Relaxed point defects in AlGa2AsSe3 (P1)

Each is one defect in a periodic cell, named by the atoms that it adds and removes. Nearby atoms may have rearranged, and its site needn't be the most stable one. Unless it was free, the lattice is the bulk crystal's, which may come from another functional.

One Al vacancy (Al8As9Ga18Se27), relaxed in r2SCAN:
62
Lattice="0.028 -0.0265 -11.0985 -5.5428 -11.0605 -0.0114 -8.2365 8.2377 -16.6062" pbc="T T T"
As -13.093 -1.747 -27.011
Ga -8.276 5.409 -25.075
Se -12.384 -4.146 -23.698
Se -9.704 4.036 -23.583
Al -11.005 -5.527 -22.22
Al -11.006 -0.032 -22.168
Ga -8.32 2.631 -22.117
Se -12.411 -1.415 -20.755
Se -6.901 4.148 -20.778
As -9.486 -4.387 -20.719
As -9.507 1.146 -20.657
Ga -10.97 -3 -19.451
Ga -5.415 2.648 -19.471
Ga -10.919 2.694 -19.483
Se -9.604 -6.928 -18.077
Se -9.627 -1.388 -18.103
Se -6.91 1.274 -18.054
Se -9.576 4.169 -18.058
Se -6.95 6.859 -18.07
Ga -11.272 -0.185 -16.689
Ga -5.659 5.435 -16.662
Al -8.232 -8.31 -16.619
Al -8.258 -2.751 -16.615
Al -8.268 2.713 -16.611
Ga -5.528 -0.109 -16.513
Se -9.748 -4.122 -15.264
Se -9.793 1.307 -15.267
As -6.754 -7.117 -15.121
As -6.756 -1.599 -15.088
Se -4.05 1.378 -15.124
As -6.787 3.938 -15.121
Ga -8.245 -5.603 -13.997
Ga -8.246 -0.105 -13.958
Ga -2.454 -0.058 -13.754
Se -6.868 -4.084 -12.602
Se -9.779 -1.45 -12.583
Se -6.87 1.408 -12.565
Se -4.204 4.084 -12.58
Se -4.092 -1.408 -12.523
Se -6.57 -9.412 -12.294
Al -5.535 -5.47 -11.105
Ga -8.379 -2.856 -11.083
Al -5.471 0.022 -11.104
Ga -2.809 2.774 -11.005
Ga -2.779 -2.848 -10.939
Se -1.452 -1.353 -9.671
Se -6.943 -1.346 -9.718
Se -7.035 -6.737 -9.634
As -4.041 -4.364 -9.577
As -3.985 1.21 -9.599
Ga -5.589 -8.416 -8.559
Ga -5.454 -2.836 -8.392
Se -4.148 -6.959 -7.097
Se -6.989 -4.177 -6.998
Se -4.094 -1.305 -6.987
Se -1.469 1.307 -7.012
Ga -5.612 -5.639 -5.545
Al -2.72 -2.701 -5.52
Ga -0.039 -0.058 -5.522
Se -4.198 -4.098 -4.184
As -1.168 -1.542 -4.007
Se -4.262 -6.845 -1.535
